Relaxed structures: Pnnm PtGe2(110) on P2/c MgWO4(110)

3 cells of PtGe2(110) on 2 of MgWO4(110), with [001] along [1-11]; the film is strained by +1.2% and −4.9% in the plane and +1.5% along its normal. The learned potential PET-MAD placed the film on the substrate, for up to three pairs of terminations. DFT then relaxed up to 6 Å on each side of the interface, with the rest of the substrate held and the rest of the film rigid, and the same atoms of each slab alone.

The interface (36 Ge, 24 Mg, 96 O, 18 Pt and 24 W atoms), relaxed in r2SCAN+rVV10:
198
Lattice="4.872 7.3233 0 -4.9433 7.3233 0 0 0 50.4" pbc="T T F"
O 0.696 4.562 7.596
O 0.66 11.885 7.596
O -2.021 3.343 8.834
O -2.056 10.666 8.834
W 1.377 4.323 9.129
W 1.342 11.646 9.129
O 0.525 2.422 9.537
O -2.844 6.041 9.485
O 2.064 6.041 9.485
O 0.489 9.745 9.537
Mg -3.466 8.003 9.695
Mg 1.441 8.003 9.695
O -0.195 4.629 10.313
O -1.678 8.4 10.349
O 3.229 8.4 10.349
O -0.231 11.952 10.313
W -1.065 2.811 10.63
W -1.1 10.135 10.63
Mg -1.224 6.301 10.723
Mg 3.684 6.301 10.723
O 2.331 3.688 11.236
O 2.296 11.011 11.236
O -4.357 7.303 11.349
O 0.55 7.302 11.349
O -0.347 2.617 12.278
O -0.382 9.94 12.278
O -2.089 6.275 12.497
O 2.819 6.275 12.497
Mg 1.321 3.545 12.978
W -3.636 7.258 13
W 1.272 7.258 13
Mg 1.285 10.868 12.978
O 0.365 5.347 13.242
O -2.878 8.861 13.186
O 2.029 8.861 13.186
O 0.33 12.671 13.242
O -0.272 7.57 14.037
O 4.636 7.57 14.037
O -1.909 4.041 14.074
O -1.945 11.364 14.074
Mg -1.156 2.055 14.251
W -1.173 5.661 14.297
W 3.734 5.661 14.297
Mg -1.191 9.378 14.251
O -2.726 6.636 14.807
O 2.182 6.636 14.807
O 0.544 2.985 14.944
O 0.509 10.309 14.944
O -0.437 5.57 15.93
O -0.473 12.893 15.93
O -2.111 9.243 16.067
O 2.797 9.243 16.067
W 1.28 2.894 16.577
Mg -3.645 6.501 16.623
Mg 1.262 6.501 16.623
W 1.245 10.218 16.577
O 0.379 0.985 16.837
O -2.891 4.515 16.799
O 2.016 4.515 16.799
O 0.343 8.309 16.837
O -0.272 3.209 17.631
O -0.308 10.533 17.631
O -1.945 7.003 17.669
O 2.963 7.003 17.669
Mg -1.191 5.018 17.845
Mg -1.227 12.341 17.845
W -1.209 8.624 17.891
W 3.699 8.624 17.891
O -2.761 9.598 18.401
O 2.146 9.598 18.401
O 0.509 5.948 18.538
O 0.473 13.271 18.538
O -0.437 1.209 19.524
O -0.473 8.533 19.524
O -2.111 4.882 19.661
O 2.797 4.882 19.661
Mg 1.263 2.14 20.217
W -3.663 5.857 20.172
W 1.245 5.857 20.172
Mg 1.227 9.463 20.217
O 0.343 3.948 20.431
O -2.927 7.477 20.394
O 1.981 7.477 20.394
O 0.308 11.271 20.431
O -0.308 6.172 21.226
O -0.343 13.495 21.226
O -1.981 9.966 21.263
O 2.927 9.966 21.263
Mg -1.227 7.98 21.44
Mg 3.681 7.98 21.44
W -1.209 4.263 21.485
W -1.245 11.586 21.485
O -2.761 5.238 21.996
O 2.146 5.237 21.996
O 0.509 1.587 22.133
O 0.473 8.911 22.133
O -0.473 4.172 23.118
O -0.509 11.495 23.118
O -2.146 7.845 23.255
O 2.761 7.845 23.255
Mg 1.227 5.102 23.811
W -3.699 8.819 23.766
W 1.209 8.819 23.766
Mg 1.191 12.426 23.811
O 1.981 3.117 23.988
O -4.6 6.91 24.026
O 0.308 6.91 24.026
O 1.945 10.44 23.988
O -0.298 1.802 24.832
O -0.33 9.129 24.833
O -1.995 5.615 24.876
O 2.923 5.616 24.866
Mg -1.247 3.607 25.067
W -1.236 7.216 25.081
W 3.672 7.219 25.094
Mg -1.273 10.935 25.063
O -2.786 8.203 25.561
O 2.12 8.204 25.574
O 0.428 4.57 25.723
O 0.404 11.884 25.78
O -0.561 7.162 26.748
O -2.236 3.473 26.846
O 4.357 7.136 26.757
O -2.265 10.806 26.82
Mg -3.723 8.124 27.283
Mg 1.178 8.136 27.33
W 1.131 4.425 27.373
W 1.086 11.743 27.436
O 0.248 2.541 27.576
O 1.785 6.102 27.607
O -3.119 6.088 27.705
O 0.192 9.871 27.673
O -0.431 4.753 28.436
O -2.164 8.516 28.499
O 2.84 8.509 28.467
O -0.464 12.095 28.511
Mg -1.383 6.567 28.626
W -1.32 2.85 28.686
Mg 3.414 6.502 28.661
W -1.423 10.171 28.734
O 2.059 3.881 29.171
O 2.056 11.12 29.204
O -0.468 2.542 30.218
O -0.708 9.927 30.314
Ge 0.791 7.238 30.662
Ge -2.303 6.154 31.45
Ge 0.708 10.846 31.547
Ge 3.257 7.149 31.721
Ge 1.644 4.936 31.9
Ge -0.168 2.423 32.084
Pt -4.223 7.505 32.749
Pt 1.422 8.685 32.71
Pt -0.19 6.269 32.849
Pt -2.768 9.971 32.835
Pt -1.898 3.917 32.872
Pt -1.014 12.224 32.88
Ge -1.98 7.737 33.725
Ge -0.445 9.967 33.788
Ge 1.189 12.637 33.822
Ge 2.741 9.563 34.735
Ge -0.47 4.714 34.766
Ge 1.217 7.152 34.756
Ge -0.161 0.773 35.087
Ge 1.46 3.245 35.149
Ge 3.119 5.655 35.111
Ge -1.917 7.568 36.175
Ge -0.293 10.006 36.207
Ge 1.334 12.463 36.234
Pt -1.232 5.319 37.078
Pt 0.392 7.76 37.078
Pt -3.704 8.978 37.08
Pt 2.016 10.201 37.078
Pt -2.08 11.42 37.08
Pt -0.456 13.861 37.08
Ge -0.548 3.075 37.899
Ge 1.075 5.516 37.899
Ge 2.7 7.957 37.899
Ge -3.948 7.409 39.066
Ge -2.324 9.85 39.066
Ge -0.7 12.291 39.066
Ge -2.021 5.934 39.393
Ge -0.397 8.375 39.393
Ge 1.227 10.816 39.393
Ge -0.484 2.977 40.339
Ge 1.14 5.418 40.339
Ge 2.764 7.859 40.339
Pt 0.143 0.768 41.345
Pt 1.768 3.209 41.345
Pt -2.263 4.365 41.341
Pt 3.392 5.65 41.345
Pt -0.639 6.807 41.341
Pt 0.985 9.248 41.341
Ge -2.442 8.25 42.072
Ge -0.818 10.691 42.072
Ge 0.806 13.132 42.072
Ge -0.06 4.572 42.801
Ge 1.564 7.014 42.801
Ge 3.188 9.455 42.801

The strained slab of Pnnm PtGe2(110) alone (36 Ge and 18 Pt atoms), relaxed in r2SCAN+rVV10:
54
Lattice="4.872 7.3233 0 -4.9433 7.3233 0 0 0 25.6" pbc="T T F"
Ge -2.512 6.045 7.173
Ge -0.888 8.486 7.173
Ge 0.736 10.927 7.173
Ge -0.149 2.347 7.772
Ge 1.475 4.788 7.772
Ge 3.099 7.229 7.772
Pt -1.925 3.816 8.531
Pt -0.301 6.258 8.531
Pt -4.34 7.383 8.543
Pt 1.323 8.699 8.531
Pt -2.716 9.824 8.543
Pt -1.092 12.265 8.543
Ge -2.1 7.616 9.555
Ge -0.476 10.057 9.555
Ge 1.148 12.498 9.555
Ge -0.55 4.68 10.487
Ge 1.074 7.121 10.487
Ge 2.698 9.562 10.487
Ge -0.247 0.763 10.83
Ge 1.377 3.204 10.83
Ge 3.001 5.645 10.83
Ge -2.016 7.559 11.975
Ge -0.392 10 11.975
Ge 1.232 12.441 11.975
Pt -1.33 5.309 12.803
Pt 0.294 7.75 12.803
Pt -3.802 8.969 12.805
Pt 1.918 10.191 12.803
Pt -2.178 11.41 12.805
Pt -0.554 13.851 12.805
Ge -0.647 3.066 13.624
Ge 0.977 5.507 13.624
Ge 2.601 7.948 13.624
Ge -4.046 7.399 14.79
Ge -2.422 9.84 14.79
Ge -0.798 12.281 14.79
Ge -2.119 5.924 15.117
Ge -0.495 8.365 15.117
Ge 1.129 10.806 15.117
Ge -0.582 2.967 16.063
Ge 1.042 5.408 16.063
Ge 2.666 7.849 16.063
Pt 0.045 0.758 17.07
Pt 1.669 3.199 17.07
Pt -2.362 4.356 17.065
Pt 3.293 5.64 17.07
Pt -0.737 6.797 17.065
Pt 0.887 9.238 17.065
Ge -2.54 8.24 17.797
Ge -0.916 10.681 17.797
Ge 0.708 13.122 17.797
Ge -0.158 4.563 18.525
Ge 1.466 7.004 18.525
Ge 3.09 9.445 18.525

The interface (36 Ge, 24 Mg, 96 O, 18 Pt and 24 W atoms), relaxed in r2SCAN+rVV10:
198
Lattice="4.872 7.3233 0 -4.9433 7.3233 0 0 0 48" pbc="T T F"
O -1.287 5.766 6.602
O 3.62 5.766 6.602
O -0.767 1.623 6.69
O -0.803 8.947 6.69
Mg -1.015 3.64 7.261
Mg -1.05 10.963 7.261
W -1.322 7.37 7.409
W 3.585 7.37 7.409
O -2.994 7.723 7.8
O 1.914 7.723 7.8
O 0.702 4.314 7.901
O 0.666 11.637 7.901
O -1.992 3.335 9.004
O -0.485 7.082 8.972
O 4.423 7.082 8.972
O -2.027 10.659 9.004
W 1.337 4.274 9.546
W 1.301 11.598 9.546
Mg -3.662 7.864 9.669
Mg 1.245 7.864 9.669
O 0.424 2.377 9.838
O -2.863 5.898 9.806
O 2.045 5.898 9.806
O 0.389 9.7 9.838
O -0.233 4.605 10.588
O -0.269 11.929 10.588
O -1.933 8.434 10.673
O 2.974 8.434 10.673
Mg -1.169 6.408 10.835
Mg 3.738 6.408 10.835
W -1.123 2.708 10.893
W -1.158 10.032 10.893
O 2.236 3.671 11.384
O 2.2 10.994 11.384
O -4.378 7.337 11.557
O 0.529 7.337 11.557
O -0.402 2.607 12.529
O -0.437 9.931 12.529
O -2.075 6.281 12.666
O 2.833 6.281 12.666
Mg 1.298 3.538 13.222
W -3.627 7.255 13.177
W 1.28 7.255 13.177
Mg 1.262 10.861 13.222
O 0.379 5.346 13.436
O -2.891 8.876 13.399
O 2.016 8.876 13.399
O 0.343 12.669 13.436
O -0.272 7.57 14.231
O 4.636 7.57 14.231
O -1.909 4.041 14.268
O -1.945 11.364 14.268
Mg -1.156 2.055 14.445
Mg -1.191 9.378 14.445
W -1.173 5.661 14.491
W 3.734 5.661 14.491
O -2.726 6.636 15.001
O 2.182 6.636 15.001
O 0.544 2.985 15.138
O 0.509 10.309 15.138
O -0.437 5.57 16.124
O -0.473 12.893 16.124
O -2.111 9.243 16.261
O 2.797 9.243 16.261
W 1.28 2.894 16.771
Mg -3.645 6.501 16.817
Mg 1.262 6.501 16.817
W 1.245 10.218 16.771
O 0.379 0.985 17.031
O -2.891 4.515 16.993
O 2.016 4.515 16.993
O 0.343 8.309 17.031
O -0.272 3.209 17.825
O -0.308 10.533 17.825
O -1.945 7.003 17.863
O 2.963 7.003 17.863
Mg -1.191 5.018 18.039
Mg -1.227 12.341 18.039
W -1.209 8.624 18.085
W 3.699 8.624 18.085
O -2.761 9.598 18.595
O 2.146 9.598 18.595
O 0.509 5.948 18.732
O 0.473 13.271 18.732
O -0.437 1.209 19.718
O -0.473 8.533 19.718
O -2.111 4.882 19.855
O 2.797 4.882 19.855
Mg 1.263 2.14 20.411
W -3.663 5.857 20.365
W 1.245 5.857 20.365
Mg 1.227 9.463 20.411
O 0.343 3.948 20.625
O -2.927 7.477 20.588
O 1.981 7.477 20.588
O 0.308 11.271 20.625
O -0.308 6.172 21.419
O -0.343 13.495 21.419
O -1.981 9.966 21.457
O 2.927 9.966 21.457
Mg -1.227 7.98 21.634
Mg 3.681 7.98 21.634
W -1.209 4.263 21.679
W -1.245 11.586 21.679
O -2.761 5.238 22.19
O 2.146 5.237 22.19
O 0.509 1.587 22.327
O 0.473 8.911 22.327
O -0.465 4.18 23.305
O -0.51 11.49 23.305
O 2.746 7.831 23.468
O -2.165 7.853 23.457
Mg 1.247 5.117 24.028
W -3.719 8.799 23.962
W 1.207 8.785 23.954
Mg 1.189 12.42 24.005
O 1.965 3.096 24.215
O -4.599 6.914 24.236
O 1.959 10.395 24.205
O 0.31 6.904 24.255
O -0.323 1.809 25.022
O -2.004 5.598 25.037
O -0.339 9.115 25.04
O 2.943 5.617 25.079
Mg -1.187 3.643 25.221
Mg -1.263 10.938 25.196
W -1.27 7.213 25.299
W 3.688 7.227 25.353
O -2.818 8.178 25.83
O 2.122 8.175 25.855
O 0.442 11.788 25.877
O 0.489 4.574 25.957
O -0.661 7.094 26.946
O 4.459 7.131 26.934
O -1.997 3.682 27.077
O -1.932 11.067 27.114
W 1.172 11.242 27.41
W 1.341 4.165 27.482
Mg 1.061 7.816 27.523
Mg -3.711 7.998 27.649
O 0.696 2.522 27.771
O 0.54 9.677 27.938
O 1.655 5.991 28.136
O 0.953 12.568 28.623
Ge 0.134 4.045 29.985
Ge 1.873 6.479 29.994
Ge 3.351 8.922 29.959
Ge -2.376 7.699 30.256
Ge -0.834 10.073 30.596
Ge 0.883 12.634 30.567
Pt 0.712 1.846 31.259
Pt 2.346 4.295 31.285
Pt -1.62 5.405 31.337
Pt -0.027 7.797 31.324
Pt 1.546 10.323 31.338
Pt 4.025 6.762 31.358
Ge -1.087 3.197 32.361
Ge 0.579 5.633 32.396
Ge 2.194 8.123 32.382
Ge -2.824 9.987 33.246
Ge -4.383 7.601 33.272
Ge -1.205 12.482 33.267
Ge -2.475 6.083 33.61
Ge -0.877 8.519 33.605
Ge 0.726 10.992 33.638
Ge -0.946 3.124 34.774
Ge 0.677 5.57 34.799
Ge 2.302 8.014 34.778
Pt -0.262 0.879 35.599
Pt 1.362 3.32 35.599
Pt -2.735 4.538 35.6
Pt 2.986 5.761 35.599
Pt -1.111 6.98 35.6
Pt 0.513 9.421 35.6
Ge -2.898 8.4 36.42
Ge -1.274 10.841 36.42
Ge 0.35 13.282 36.42
Ge -1.355 5.41 37.586
Ge 0.269 7.851 37.586
Ge 1.893 10.292 37.586
Ge 0.573 3.935 37.913
Ge 2.197 6.376 37.913
Ge 3.821 8.817 37.913
Ge -2.834 8.302 38.859
Ge -1.21 10.743 38.859
Ge 0.414 13.184 38.859
Pt 0.33 2.367 39.861
Pt 1.954 4.808 39.861
Pt -2.206 6.092 39.865
Pt 3.578 7.249 39.861
Pt -0.582 8.534 39.865
Pt 1.042 10.975 39.865
Ge -1.473 3.81 40.593
Ge 0.151 6.251 40.593
Ge 1.775 8.692 40.593
Ge -4.034 7.456 41.321
Ge -2.409 9.897 41.321
Ge -0.785 12.338 41.321
